Relaxed structures from a DFT study of N on Si's site next to a vacancy of Si in Si (Fd-3m)

They can include metastable forms and reference structures, such as a clean host or a free molecule. Learned potentials proposed many of the starting structures, and made any amorphous part.

A periodic cell (NSi254, charge +1), relaxed in HSE06:
255
Lattice="-10.8781 10.8781 10.8781 10.8781 -10.8781 10.8781 10.8781 10.8781 -10.8781" pbc="T T T"
Si 9.521 9.524 -9.513
Si 10.877 8.157 -8.155
Si 8.157 10.884 -8.155
Si 9.514 6.795 -6.795
Si 6.8 9.52 -6.794
Si 10.875 5.436 -5.435
Si 8.156 8.156 -5.435
Si 5.457 10.881 -5.42
Si 14.958 4.108 -4.051
Si 6.795 6.789 -4.079
Si 12.238 6.8 -4.074
Si 4.094 9.516 -4.069
Si 9.519 9.519 -4.074
Si 6.827 12.239 -4.051
Si 10.872 2.74 -2.706
Si 16.323 2.728 -2.718
Si 8.161 5.442 -2.714
Si 13.602 5.491 -2.671
Si 5.46 8.154 -2.705
Si 10.883 8.164 -2.717
Si 2.725 10.874 -2.719
Si 8.21 10.883 -2.671
Si 5.447 13.604 -2.718
Si 2.722 16.316 -2.719
Si 14.959 1.365 -1.363
Si 6.793 4.074 -1.376
Si 4.08 6.77 -1.388
Si 1.361 9.513 -1.362
Si 4.084 12.24 -1.363
Si 1.357 20.394 -1.355
Si 12.239 4.112 -1.333
Si 9.528 6.809 -1.35
Si 6.832 9.52 -1.331
Si 0.001 0.004 0.003
Si 16.316 0.006 0
Si 2.719 2.718 -0.007
Si 8.156 2.726 -0.009
Si 13.596 2.726 0
Si 5.445 5.437 -0.009
Si 10.884 5.488 0.043
Si 2.722 8.14 -0.019
Si 8.21 8.165 0.045
Si 0.003 10.871 0.003
Si 5.445 10.878 0.001
Si 2.724 13.597 0
Si 0.006 16.314 0.013
Si 12.232 1.357 1.348
Si 1.357 6.789 1.345
Si 4.077 9.513 1.348
Si 14.956 -1.359 1.36
Si 1.354 1.371 1.362
Si 6.801 1.362 1.354
Si 17.679 1.365 1.357
Si 4.081 4.082 1.354
Si 9.525 4.088 1.362
Si 14.957 4.085 1.36
Si 6.808 6.806 1.362
Si 12.259 6.877 1.436
Si -1.363 9.517 1.361
Si 9.6 9.538 1.44
Si 1.36 12.238 1.36
Si 6.805 12.237 1.36
Si -1.351 14.958 1.367
Si 4.084 14.96 1.357
Si 1.366 17.68 1.365
Si 16.314 -2.716 2.726
Si 2.719 0 2.717
Si 8.157 -0.004 2.713
Si 13.597 0.002 2.719
Si -0.02 2.738 2.716
Si 5.438 2.719 2.713
Si 10.879 2.716 2.715
Si 16.316 2.726 2.72
Si 2.715 5.438 2.713
Si 8.157 5.437 2.716
Si 13.593 5.441 2.723
Si -0.002 8.153 2.714
Si 5.435 8.16 2.715
Si 2.721 10.878 2.719
Si 8.161 10.873 2.723
Si 0.003 13.595 2.726
Si 5.445 13.596 2.719
Si 2.725 16.316 2.723
Si 10.885 8.159 2.879
Si 14.955 -4.082 4.08
Si 1.359 -1.359 4.081
Si 6.8 -1.365 4.077
Si 12.237 -1.362 4.079
Si -1.371 1.375 4.081
Si 4.078 1.359 4.078
Si 9.52 1.354 4.073
Si 14.968 1.357 4.084
Si 1.354 4.081 4.077
Si 6.797 4.078 4.083
Si 12.235 4.074 4.081
Si -1.366 6.8 4.079
Si 4.073 6.801 4.073
Si 9.498 6.778 4.143
Si 1.357 9.519 4.079
Si 6.794 9.516 4.081
Si -1.363 12.236 4.08
Si 4.077 12.249 4.084
Si 1.361 14.959 4.084
Si 2.724 -2.725 5.44
Si 8.155 -2.724 5.441
Si 13.602 -2.721 5.444
Si -0.006 0.005 5.44
Si 5.435 -0.007 5.435
Si 10.876 -0.004 5.44
Si -2.735 2.741 5.444
Si 2.712 2.717 5.435
Si 8.155 2.705 5.432
Si 13.601 2.716 5.437
Si -0.005 5.437 5.441
Si 5.425 5.436 5.432
Si -2.724 8.164 5.433
Si 2.715 8.157 5.44
Si 13.43 8.165 5.428
Si 10.874 10.729 5.444
Si -0.002 10.883 5.444
Si 5.435 10.882 5.437
Si -2.736 13.591 5.431
Si 10.855 5.391 5.462
Si 8.111 8.136 5.46
Si 2.722 13.616 5.457
Si -4.163 12.223 6.715
Si 6.795 -4.08 6.809
Si 12.238 -4.085 6.797
Si 4.077 -1.361 6.801
Si 9.514 -1.363 6.802
Si 1.358 1.358 6.801
Si 6.799 1.351 6.789
Si 12.244 1.354 6.796
Si 9.5 4.048 6.816
Si -1.361 4.076 6.809
Si 4.071 4.08 6.789
Si 14.954 4.089 6.791
Si -4.091 6.809 6.788
Si 1.355 6.795 6.802
Si 6.768 6.781 6.816
Si 12.174 6.779 6.817
Si -1.366 9.519 6.797
Si 4.073 9.524 6.796
Si 9.496 9.453 6.821
Si 6.807 12.235 6.791
Si 1.357 12.252 6.809
Si -1.371 14.954 6.799
Si 13.602 -5.488 8.106
Si 5.453 2.734 8.132
Si -5.486 8.165 8.106
Si -2.769 10.883 8.106
Si -5.451 13.587 8.132
Si 8.16 -5.445 8.156
Si 5.432 -2.712 8.174
Si 10.875 -2.724 8.161
Si 2.727 0.008 8.162
Si 8.152 0.001 8.164
Si 0.007 2.713 8.174
Si 10.884 2.705 8.161
Si -2.727 5.442 8.155
Si 2.72 5.433 8.164
Si 8.155 5.435 8.162
Si 10.856 8.135 8.205
Si -0.005 8.156 8.16
Si 5.425 8.165 8.161
Si 2.715 10.884 8.159
Si 8.156 10.882 8.161
Si 6.793 -6.783 9.524
Si 12.24 -6.826 9.486
Si 9.507 -4.08 9.521
Si 1.364 -1.355 9.52
Si 6.785 -1.352 9.531
Si 4.105 1.386 9.49
Si 9.527 1.351 9.517
Si -4.064 4.074 9.523
Si 1.367 4.067 9.531
Si 6.801 4.082 9.515
Si 12.233 4.078 9.519
Si -6.802 6.806 9.508
Si -1.361 6.789 9.521
Si 4.071 6.808 9.517
Si 9.5 6.781 9.549
Si -4.109 9.52 9.484
Si 1.354 9.52 9.516
Si 6.797 9.514 9.519
Si -6.8 12.237 9.511
Si -1.389 12.239 9.489
Si 4.064 -3.996 9.6
Si -1.277 1.345 9.601
Si 8.156 -8.15 10.872
Si 10.872 -5.453 10.857
Si 5.427 -5.413 10.889
Si 8.142 -2.711 10.884
Si 5.437 0.043 10.879
Si -2.694 2.709 10.889
Si 2.762 2.719 10.878
Si 8.184 2.734 10.863
Si -5.431 5.438 10.871
Si 0.007 5.423 10.884
Si 5.453 5.466 10.863
Si -8.155 8.16 10.881
Si -2.735 8.154 10.856
Si 2.712 8.162 10.88
Si 8.155 8.165 10.891
Si -5.441 10.877 10.871
Si -0.02 10.881 10.859
Si 2.719 -2.569 10.996
Si 0.15 -0.001 10.996
Si 9.489 -6.77 12.236
Si 6.826 1.386 12.212
Si 4.105 4.108 12.211
Si -4.052 6.77 12.236
Si 1.358 6.796 12.239
Si 6.799 6.808 12.246
Si -6.788 9.513 12.239
Si -1.371 9.516 12.222
Si 6.715 -3.996 12.252
Si -1.277 3.997 12.252
Si 3.938 -0.999 12.378
Si 1.72 1.22 12.377
N 3.042 0.324 13.274
Si 8.109 -5.387 13.592
Si 5.319 -2.569 13.598
Si 8.154 0.008 13.589
Si 0.15 2.602 13.597
Si 5.437 2.719 13.554
Si -2.668 5.39 13.592
Si 2.727 5.436 13.589
Si 8.152 5.433 13.597
Si -5.421 8.14 13.594
Si -0.006 8.157 13.592
Si 3.939 1.22 14.596
Si 3.999 -3.999 14.937
Si -1.282 1.284 14.935
Si 6.785 4.066 14.949
Si 6.77 -6.766 14.955
Si 6.795 -1.355 14.952
Si -4.047 4.052 14.955
Si 1.364 4.078 14.952
Si -6.785 6.788 14.959
Si -1.359 6.793 14.956
Si 5.319 -0.001 16.166
Si 2.719 2.602 16.166
Si 5.394 -5.388 16.31
Si -2.671 2.677 16.311
Si -5.419 5.425 16.322
Si 0.005 5.437 16.311
Si 5.432 5.423 16.309
Si 3.997 -1.341 17.593
Si 1.381 1.285 17.599
Si 4.064 3.997 17.593
Si -1.35 4.07 17.667
Si 2.715 -0.005 19.034
Si 0.005 2.677 18.988
Si -1.353 1.358 20.387

A periodic cell (NSi254, charge +1), relaxed in HSE06:
255
Lattice="-10.8781 10.8781 10.8781 10.8781 -10.8781 10.8781 10.8781 10.8781 -10.8781" pbc="T T T"
Si 9.518 9.526 -9.508
Si 10.875 8.156 -8.154
Si 8.152 10.888 -8.153
Si 6.795 9.522 -6.795
Si 12.236 9.517 -6.796
Si 8.151 8.156 -5.439
Si 5.452 10.884 -5.422
Si 14.966 4.101 -4.054
Si 6.789 6.788 -4.087
Si 12.24 6.796 -4.081
Si 4.084 9.518 -4.076
Si 9.515 9.522 -4.081
Si 6.819 12.248 -4.054
Si 10.869 2.727 -2.718
Si 16.331 2.724 -2.721
Si 8.153 5.435 -2.728
Si 13.607 5.487 -2.68
Si 5.446 8.151 -2.718
Si 10.881 8.163 -2.732
Si 2.724 10.877 -2.716
Si 8.206 10.888 -2.68
Si 5.442 13.613 -2.721
Si 14.963 1.367 -1.361
Si 6.791 4.073 -1.376
Si 12.245 4.092 -1.356
Si 4.074 6.77 -1.391
Si 9.522 6.803 -1.375
Si 6.81 9.527 -1.356
Si 4.085 12.245 -1.361
Si 4.086 1.367 -1.344
Si 1.358 20.396 -1.347
Si 0 0.004 0.009
Si 5.441 -0.003 0.004
Si 16.32 0.005 -0.001
Si 2.715 2.723 0.004
Si 8.152 2.718 -0.013
Si 13.599 2.731 0.005
Si 5.436 5.434 -0.013
Si 10.866 5.455 -0.001
Si 2.72 8.141 -0.018
Si 8.173 8.148 -0.001
Si 0.001 10.872 0.002
Si 5.449 10.881 0.005
Si 2.724 13.602 -0.001
Si 0.006 16.309 0.023
Si 12.233 1.358 1.347
Si 1.354 6.791 1.347
Si 4.076 9.515 1.347
Si 4.09 -1.369 1.368
Si 14.957 -1.358 1.358
Si 1.35 1.372 1.368
Si 6.803 1.359 1.361
Si 17.675 1.37 1.36
Si 4.077 4.085 1.361
Si 9.523 4.077 1.356
Si 14.952 4.1 1.37
Si 6.796 6.805 1.356
Si 12.275 6.827 1.366
Si 9.545 9.557 1.366
Si 1.36 12.239 1.358
Si 6.818 12.234 1.37
Si -1.353 14.953 1.373
Si 4.088 14.957 1.36
Si 1.366 17.677 1.37
Si 10.698 7.98 2.63
Si 16.308 -2.717 2.729
Si 2.717 -0.001 2.719
Si 8.161 -0.005 2.718
Si 13.597 0.003 2.719
Si -0.025 2.742 2.719
Si 5.434 2.716 2.713
Si 10.881 2.715 2.715
Si 16.311 2.734 2.722
Si 2.713 5.443 2.718
Si 8.139 5.421 2.699
Si 13.589 5.459 2.742
Si -0.005 8.154 2.714
Si 5.434 8.162 2.715
Si 2.721 10.879 2.719
Si 8.178 10.87 2.742
Si 0.002 13.589 2.729
Si 5.453 13.593 2.722
Si 2.728 16.312 2.725
Si 6.803 -1.368 4.078
Si 12.236 -1.362 4.077
Si -1.383 1.386 4.083
Si 4.076 1.358 4.08
Si 9.523 1.355 4.076
Si 14.964 1.363 4.084
Si 1.351 4.085 4.078
Si 6.79 4.072 4.087
Si 12.232 4.078 4.082
Si -1.372 6.804 4.079
Si 4.073 6.805 4.076
Si 1.357 9.518 4.077
Si 6.796 9.514 4.082
Si -1.366 12.23 4.08
Si 4.081 12.245 4.084
Si 1.363 14.955 4.083
Si -1.367 17.671 4.082
Si 9.471 6.752 4.157
Si 2.729 -2.73 5.435
Si 8.159 -2.728 5.441
Si 13.595 -2.723 5.443
Si -0.011 0.011 5.435
Si 5.439 -0.006 5.433
Si 10.879 -0.003 5.442
Si 2.712 2.721 5.433
Si 8.161 2.71 5.434
Si 13.601 2.723 5.44
Si -2.753 2.76 5.44
Si -0.01 5.441 5.441
Si 5.428 5.442 5.434
Si -2.732 8.164 5.435
Si 2.715 8.161 5.442
Si 13.296 8.351 5.436
Si 11.069 10.578 5.436
Si -0.005 10.876 5.443
Si 5.441 10.883 5.44
Si -2.74 13.586 5.428
Si -0.004 16.311 5.439
Si 10.873 5.405 5.47
Si 8.123 8.155 5.47
Si 2.725 13.612 5.456
Si -4.165 12.222 6.718
Si 6.8 -4.087 6.806
Si 12.233 -4.088 6.798
Si 4.08 -1.362 6.796
Si 9.515 -1.364 6.802
Si 1.356 1.361 6.796
Si 6.802 1.354 6.788
Si 12.244 1.358 6.798
Si -1.368 4.082 6.806
Si 4.072 4.084 6.788
Si 9.505 4.059 6.817
Si 14.948 4.104 6.792
Si -4.104 6.814 6.79
Si 1.354 6.797 6.802
Si 6.777 6.787 6.817
Si 12.179 6.82 6.82
Si -1.37 9.515 6.798
Si 4.077 9.526 6.798
Si 9.538 9.461 6.82
Si 1.359 12.244 6.802
Si 6.823 12.23 6.792
Si -1.372 14.948 6.791
Si 13.597 -5.49 8.108
Si 5.454 2.736 8.129
Si -5.487 8.172 8.117
Si -2.772 10.879 8.108
Si -5.452 13.585 8.136
Si 8.163 -5.453 8.154
Si 5.436 -2.714 8.167
Si 10.872 -2.726 8.163
Si 2.729 0.01 8.152
Si 8.154 0.001 8.163
Si 0.004 2.718 8.167
Si 10.886 2.711 8.163
Si -2.734 5.445 8.154
Si 2.72 5.435 8.163
Si 8.156 5.438 8.167
Si 13.591 5.457 8.153
Si 10.845 8.126 8.23
Si -0.008 8.154 8.163
Si 5.43 8.167 8.163
Si -8.15 10.887 8.184
Si 2.717 10.884 8.162
Si 8.175 10.873 8.153
Si 6.792 -6.783 9.526
Si 12.237 -6.826 9.492
Si 9.503 -4.082 9.523
Si 1.362 -1.356 9.503
Si 6.785 -1.353 9.527
Si 12.237 -1.364 9.516
Si 4.104 1.386 9.482
Si 9.527 1.354 9.516
Si -4.065 4.074 9.526
Si 1.366 4.067 9.527
Si 6.8 4.081 9.516
Si 12.234 4.088 9.517
Si -6.802 6.807 9.514
Si -1.364 6.785 9.523
Si 4.073 6.808 9.516
Si -4.108 9.518 9.492
Si 1.354 9.519 9.516
Si 6.806 9.516 9.517
Si -1.39 12.234 9.487
Si 4.069 -3.999 9.592
Si -1.281 1.35 9.592
Si 9.494 6.776 9.569
Si 8.156 -8.15 10.874
Si 10.87 -5.452 10.861
Si 5.427 -5.411 10.891
Si 8.135 -2.712 10.887
Si 5.435 0.043 10.871
Si -2.692 2.708 10.891
Si 2.761 2.716 10.871
Si 8.182 2.732 10.864
Si -5.432 5.437 10.874
Si 0.006 5.417 10.887
Si 5.451 5.463 10.864
Si -8.156 8.159 10.887
Si -2.733 8.152 10.861
Si 2.712 8.161 10.881
Si 8.149 8.165 10.901
Si -0.019 10.88 10.86
Si 2.723 -2.563 10.975
Si 0.155 0.005 10.975
Si 9.482 -6.767 12.24
Si 9.511 -1.36 12.239
Si 6.822 1.383 12.211
Si 4.101 4.103 12.211
Si -4.048 6.764 12.24
Si 1.358 6.793 12.239
Si -1.369 9.514 12.225
Si 6.703 -3.99 12.26
Si -1.272 3.985 12.26
Si 6.793 6.807 12.251
Si 3.938 -0.997 12.374
Si 1.721 1.22 12.374
N 3.039 0.321 13.269
Si 8.1 -5.381 13.594
Si 5.299 -2.564 13.608
Si 8.148 0.005 13.589
Si 0.155 2.581 13.608
Si 5.431 2.713 13.555
Si -2.663 5.381 13.594
Si 2.723 5.429 13.589
Si 8.148 5.43 13.598
Si -5.418 8.135 13.597
Si -0.005 8.154 13.592
Si 3.932 1.214 14.602
Si 6.78 4.062 14.948
Si 6.74 -6.735 14.961
Si 3.91 -3.907 14.971
Si 6.786 -1.352 14.956
Si -1.188 1.192 14.971
Si -4.017 4.021 14.961
Si 1.366 4.067 14.956
Si -6.774 6.776 14.961
Si -1.356 6.787 14.957
Si 4.07 6.794 14.958
Si 5.312 -0.003 16.178
Si 2.716 2.593 16.178
Si 5.344 -5.339 16.302
Si -2.621 2.626 16.302
Si -5.4 5.406 16.318
Si 0.005 5.428 16.313
Si 5.426 5.42 16.306
Si 3.998 -1.333 17.623
Si 1.385 1.279 17.623
Si 4.062 3.995 17.597
Si -1.346 4.056 17.668
Si 0.012 2.673 18.995
Si -1.353 1.357 20.392

A periodic cell (NSi254, net moment 1 μB), relaxed in r2SCAN:
255
Lattice="-10.8885 10.8885 10.8885 10.8885 -10.8885 10.8885 10.8885 10.8885 -10.8885" pbc="T T T"
Si 9.527 9.527 -9.527
Si 10.872 8.156 -8.157
Si 6.803 9.517 -6.798
Si 12.243 9.524 -6.796
Si 9.527 12.241 -6.801
Si 6.808 14.962 -6.807
Si 10.887 5.484 -5.398
Si 8.167 8.165 -5.425
Si 5.446 10.883 -5.437
Si 8.164 13.604 -5.445
Si 5.455 16.312 -5.433
Si 9.518 4.092 -4.079
Si 6.795 6.789 -4.09
Si 9.533 9.539 -4.051
Si 6.808 12.251 -4.069
Si 14.967 4.12 -4.049
Si 12.242 6.875 -4.009
Si 10.885 2.731 -2.718
Si 16.343 2.729 -2.73
Si 8.17 5.46 -2.715
Si 13.612 5.506 -2.662
Si 5.446 8.158 -2.724
Si 8.176 10.899 -2.693
Si 5.419 13.605 -2.731
Si 10.906 8.278 -2.604
Si 9.523 1.364 -1.361
Si 14.981 1.364 -1.366
Si 6.798 4.086 -1.376
Si 12.248 4.097 -1.354
Si 4.078 6.772 -1.397
Si 6.807 9.53 -1.353
Si 4.07 12.241 -1.362
Si 6.752 14.994 -1.383
Si 4.069 17.7 -1.354
Si 9.533 6.834 -1.345
Si 5.441 0.005 0.002
Si 10.884 -0.001 0.004
Si 2.726 2.725 -0.004
Si 8.159 2.728 -0.004
Si 13.614 2.727 -0.003
Si 5.455 5.452 -0.006
Si 10.89 5.459 0.007
Si 2.719 8.142 -0.023
Si 8.195 8.207 0.018
Si 5.432 10.884 0.001
Si 2.715 13.615 -0.004
Si 8.092 13.643 -0.031
Si 5.419 16.342 0.006
Si 4.084 -1.362 1.365
Si 9.527 -1.365 1.37
Si 1.364 1.363 1.362
Si 6.806 1.364 1.363
Si 12.253 1.361 1.36
Si 17.694 1.359 1.358
Si 4.092 4.088 1.359
Si 9.527 4.093 1.357
Si 14.97 4.091 1.362
Si 1.36 6.798 1.355
Si 6.822 6.828 1.361
Si 12.248 6.823 1.369
Si -1.36 9.526 1.359
Si 4.071 9.515 1.352
Si 9.559 9.604 1.386
Si 6.789 12.249 1.362
Si 1.356 12.253 1.359
Si -1.362 14.974 1.364
Si 4.07 14.973 1.37
Si 1.355 17.698 1.367
Si 5.446 -2.729 2.728
Si 2.723 0 2.729
Si 8.162 -0.001 2.729
Si 13.612 -0.006 2.723
Si 19.05 -0.006 2.724
Si -0.004 2.719 2.724
Si 5.46 2.738 2.727
Si 10.887 2.725 2.717
Si 16.33 2.721 2.718
Si 2.719 5.437 2.721
Si 8.213 5.494 2.723
Si 13.616 5.457 2.726
Si 0.003 8.165 2.717
Si 5.431 8.158 2.722
Si 11.014 8.294 2.716
Si -2.718 10.883 2.728
Si 2.719 10.892 2.719
Si 8.124 10.87 2.741
Si 0.001 13.623 2.734
Si 5.432 13.61 2.727
Si 2.715 16.341 2.734
Si 4.079 -4.079 4.098
Si 6.803 -1.368 4.094
Si 12.243 -1.37 4.087
Si 4.093 1.366 4.089
Si 9.528 1.361 4.084
Si 14.973 1.358 4.085
Si 1.363 4.074 4.086
Si 6.835 4.112 4.081
Si 12.248 4.09 4.074
Si -1.35 6.798 4.082
Si 4.077 6.796 4.086
Si 9.604 6.89 4.068
Si -4.048 9.504 4.108
Si 1.359 9.531 4.08
Si 6.775 9.516 4.095
Si -1.36 12.252 4.085
Si 4.071 12.259 4.097
Si 1.354 14.998 4.113
Si 6.807 14.964 4.082
Si -1.387 17.675 4.095
Si 8.168 -2.741 5.446
Si 13.608 -2.745 5.433
Si 8.171 2.727 5.446
Si 13.6 2.72 5.435
Si 0.005 5.44 5.444
Si 5.453 5.446 5.447
Si 10.897 5.464 5.432
Si 2.722 8.171 5.44
Si 8.183 8.178 5.434
Si 0.003 10.894 5.447
Si -2.732 13.609 5.441
Si 5.446 -5.441 5.454
Si 2.719 -2.71 5.467
Si 0.001 0.002 5.458
Si 5.439 -0.001 5.463
Si 10.872 -0.009 5.455
Si 2.726 2.719 5.453
Si -2.695 8.151 5.46
Si 5.431 10.89 5.454
Si 2.719 13.635 5.469
Si 12.242 -4.157 6.736
Si 9.604 9.543 6.721
Si 6.795 -4.076 6.822
Si 9.502 -1.373 6.825
Si 14.967 -1.375 6.801
Si 4.065 -1.346 6.84
Si 1.358 1.368 6.822
Si 6.808 1.362 6.813
Si 12.243 1.356 6.801
Si -1.371 4.088 6.798
Si 4.091 4.079 6.814
Si 9.535 4.096 6.795
Si 14.957 4.077 6.8
Si -4.08 6.802 6.809
Si 1.362 6.811 6.8
Si 6.82 6.811 6.8
Si 12.258 6.826 6.785
Si -6.78 9.508 6.824
Si -1.35 9.529 6.813
Si 4.077 9.526 6.815
Si -4.092 12.243 6.791
Si 1.36 12.256 6.814
Si 6.822 12.25 6.784
Si 13.612 -5.504 8.105
Si 10.887 -2.768 8.127
Si 10.897 8.179 8.147
Si 8.213 10.888 8.117
Si -5.455 13.603 8.141
Si 8.17 -5.451 8.151
Si 5.431 -2.706 8.196
Si 2.708 0.027 8.216
Si 8.127 -0.008 8.209
Si 13.603 -0.011 8.159
Si -0.017 2.737 8.162
Si 5.451 2.719 8.183
Si 10.886 2.725 8.16
Si -2.73 5.444 8.167
Si 8.174 5.448 8.163
Si 2.728 5.454 8.158
Si 13.608 5.456 8.156
Si -5.433 8.156 8.187
Si 0.005 8.168 8.171
Si 5.453 8.164 8.165
Si -2.727 10.887 8.162
Si 2.719 10.89 8.174
Si 6.798 -6.79 9.525
Si 12.248 -6.812 9.514
Si 9.518 -4.086 9.519
Si 12.243 -1.39 9.502
Si 9.526 1.359 9.525
Si 1.343 4.103 9.508
Si 6.818 4.084 9.527
Si 12.245 4.091 9.52
Si -1.371 6.813 9.523
Si 4.091 6.798 9.532
Si 9.535 6.816 9.516
Si -4.08 9.53 9.537
Si 1.363 9.525 9.537
Si 6.835 9.53 9.499
Si -6.807 12.25 9.521
Si 4.058 -3.982 9.618
Si 6.731 -1.345 9.608
Si -1.372 1.415 9.567
Si 4.074 1.377 9.565
Si 1.336 -1.159 9.73
Si 2.701 2.764 10.847
Si 10.886 -10.882 10.886
Si 8.159 -8.161 10.883
Si 5.433 -5.418 10.896
Si 10.885 -5.447 10.88
Si 8.157 -2.718 10.891
Si 10.89 -0.012 10.876
Si 8.173 2.72 10.891
Si -0.017 5.449 10.874
Si 5.451 5.428 10.892
Si 10.886 5.452 10.887
Si -8.177 8.176 10.892
Si -2.724 8.168 10.895
Si 2.726 8.158 10.892
Si 8.171 8.165 10.884
Si 5.46 10.884 10.873
Si 2.705 -2.574 11.043
Si 5.338 0.012 11.025
Si -0.009 0.331 11.157
Si 9.523 -6.804 12.247
Si -1.372 4.044 12.196
Si 4.073 4.046 12.234
Si -4.08 6.792 12.249
Si 1.358 6.789 12.243
Si 6.808 6.798 12.249
Si 4.093 9.522 12.245
Si 6.796 -4.068 12.257
Si 6.813 1.359 12.252
Si 3.948 -1.21 12.601
Si -0.009 2.454 13.279
Si 8.161 -5.439 13.613
Si 5.448 -2.711 13.648
Si 5.338 2.587 13.599
Si -2.712 5.415 13.6
Si 2.708 5.395 13.585
Si 8.127 5.402 13.62
Si 5.439 8.148 13.612
Si 0.001 8.153 13.61
N 3.049 -0.32 13.931
Si 1.707 -1.21 14.821
Si 3.948 1.01 14.821
Si 1.336 3.881 14.77
Si -1.329 1.337 14.896
Si 4.109 -4.101 14.991
Si 6.731 4.003 14.956
Si -1.355 6.774 14.96
Si 4.065 6.771 14.957
Si 0.126 0.006 16.205
Si 2.705 2.568 16.186
Si 0.017 5.326 16.222
Si 2.76 -2.71 16.321
Si 5.448 -0.037 16.322
Si -2.693 2.705 16.293
Si 5.431 5.415 16.317
Si 4.058 3.993 17.594
Si 1.36 1.354 17.677
Si -1.355 4.068 17.666
Si 2.728 -0.003 19.043
Si 0.002 2.716 19.041
Si 1.36 -1.351 20.41
Si -1.362 1.366 20.406
